K3YLu2Te6 (C2/m)

This crystal was built from CsLuTe2 (R-3m; itself a constructed crystal) by replacing Cs by K, then replacing 33.3% of the Lu by Y in an ordered pattern.

r2SCAN: meta-GGA DFT (our DFT code), gave the structure
HSE06: hybrid DFT (our DFT code), relaxed for itself
PBEsol: plane-wave DFT (our DFT code), relaxed for itself

Computing times, on virtual CPUs of a shared AMD EPYC server
Method | k-points | One run
r2SCAN (our DFT code) | 4×4×3 | 92 s on 1 CPU
PBEsol (our DFT code) | 4×4×3 | 64 s on 1 CPU
r2SCAN-L (VASP) | 4×4×3 | not given
r2SCAN+rVV10 (our DFT code) | 4×4×3 | 28 s on 2 CPUs
DD-r2SCANH (our DFT code) | 2×2×2 | 57 s on 2 CPUs
HSE06 (our DFT code) | 2×2×2 | 50 s on 2 CPUs
One run is the wall time to compute the 12-atom cell from scratch, at fixed geometry with those k-points, plus any analysis of its bands, orbitals and charges, which differs between methods. One run of DD-r2SCANH (our DFT code) leaves out the run for its permittivity. Semilocal runs correct the energies, forces and stresses of HSE06 (our DFT code) for a coarse k-mesh, and a single run's time leaves them out.

Spin-orbit coupling is left out of the properties listed below, though the crystal holds Te. The HSE06 k-mesh is coarse, which can put its gap about 0.05 eV off.

The crystal is monoclinic (C2/m). Its primitive cell in POSCAR format:
K3YLu2Te6
1.0
-0.0001 7.6924 0.0002
6.6617 3.8461 0.0004
-2.221 -1.2823 -8.1652
Te K Y Lu
6 3 1 2
Direct
0.662 0.4309 0.2928
0 0.7692 0.2933
0.338 0.0929 0.2928
0 0.2308 0.7067
0.338 0.5691 0.7072
0.662 0.9071 0.7072
0 0 0
0.3304 0.3348 0
0.6696 0.6652 0
0 0.5 0.5
0.3337 0.8331 0.5
0.6663 0.1669 0.5

At 0 K, r2SCAN finds no imaginary vibration at the zone centre.

Band gap (eV): r2SCAN gives 1.69, HSE06 gives 2.06, PBEsol gives 1.14
Formation energy (eV/atom): r2SCAN gives −1.618, HSE06 gives −1.583, PBEsol gives −1.344
Volume per atom (Å³): r2SCAN gives 34.87, HSE06 gives 35.04, PBEsol gives 33.52
Mean static permittivity: r2SCAN gives 11.7, PBEsol gives 13.3
Bulk modulus (GPa): HSE06 gives 30, PBEsol gives 31
Harmonic-mean hole mass (m_e): r2SCAN gives 0.35, HSE06 gives 0.33, PBEsol gives 0.29

In r2SCAN the gap is indirect; the valence edge is mainly Te p; the conduction edge is mainly Lu d and Y d.